Crystal record: ScCuPb (F-43m)

This crystal was built from ScAuPb (F-43m; itself a constructed crystal) by replacing Au by Cu.

How was it computed?
r2SCAN: meta-GGA DFT (VASP), gave the structure
PBEsol: plane-wave DFT (VASP), relaxed for itself
PET-MAD-S 1.6: machine-learned potential, relaxed for itself
TM: meta-GGA DFT (VASP), relaxed for itself

Computing times, on virtual CPUs of a shared Intel Xeon server
Method | k-points | One run
r2SCAN (VASP) | 11×11×11 | not given
r2SCAN (GPAW) | 11×11×11 | 1.7 min on 2 CPUs
PBEsol (VASP) | 11×11×11 | not given
TM (VASP) | 11×11×11 | not given
HSE06 (VASP) | 10×10×10 | not given
PET-MAD-S 1.6 | n/a | under 1 s on 1 CPU
One run is the wall time to compute the 3-atom cell from scratch, at fixed geometry with those k-points, plus any analysis of its bands, orbitals and charges, which differs between methods. HSE06 (VASP) takes its exact exchange from every second k-point along each axis.

The Fermi velocity is from interpolated bands, which at times puts it 10 to 20% too low. TM is Tao and Mo's meta-GGA, which comes from an expansion of the density matrix. The density of states is a broadened average over interpolated bands, and can be 20% or more from the value at the Fermi level itself.

Where are the atoms?
The crystal is cubic (F-43m). Its primitive cell in POSCAR format:
ScCuPb
1.0
0 3.1492 3.1492
3.1492 0 3.1492
3.1492 3.1492 0
Sc Cu Pb
1 1 1
Direct
0 0 0
0.75 0.75 0.75
0.5 0.5 0.5

What is known of its stability?
At 0 K, r2SCAN finds no imaginary vibration at the zone centre.

What does the calculation predict?
Property | Method and value
Formation energy (eV/atom) | r2SCAN gives −0.430, PBEsol gives −0.363, PET-MAD-S 1.6 gives −0.393, TM gives −0.295
Volume per atom (Å³) | r2SCAN gives 20.82, PBEsol gives 20.33, PET-MAD-S 1.6 gives 20.80, TM gives 20.37
Bulk modulus (GPa) | PBEsol gives 85, PET-MAD-S 1.6 gives 78
Density of states at E_F (states/eV per atom) | r2SCAN gives 0.15, PBEsol gives 0.18, TM gives 0.18
Shear modulus (GPa) | PBEsol gives 50, PET-MAD-S 1.6 gives 44
Debye temperature from elasticity (K) | PBEsol gives 293, PET-MAD-S 1.6 gives 276
Highest phonon at Γ (cm⁻¹) | r2SCAN gives 212, PBEsol gives 215, PET-MAD-S 1.6 gives 208
Mean Fermi velocity (10⁵ m/s) | PBEsol gives 4.1, TM gives 4.3

It has no band gap in r2SCAN, and the states at the Fermi level are mainly Sc d. It has none in HSE06 either.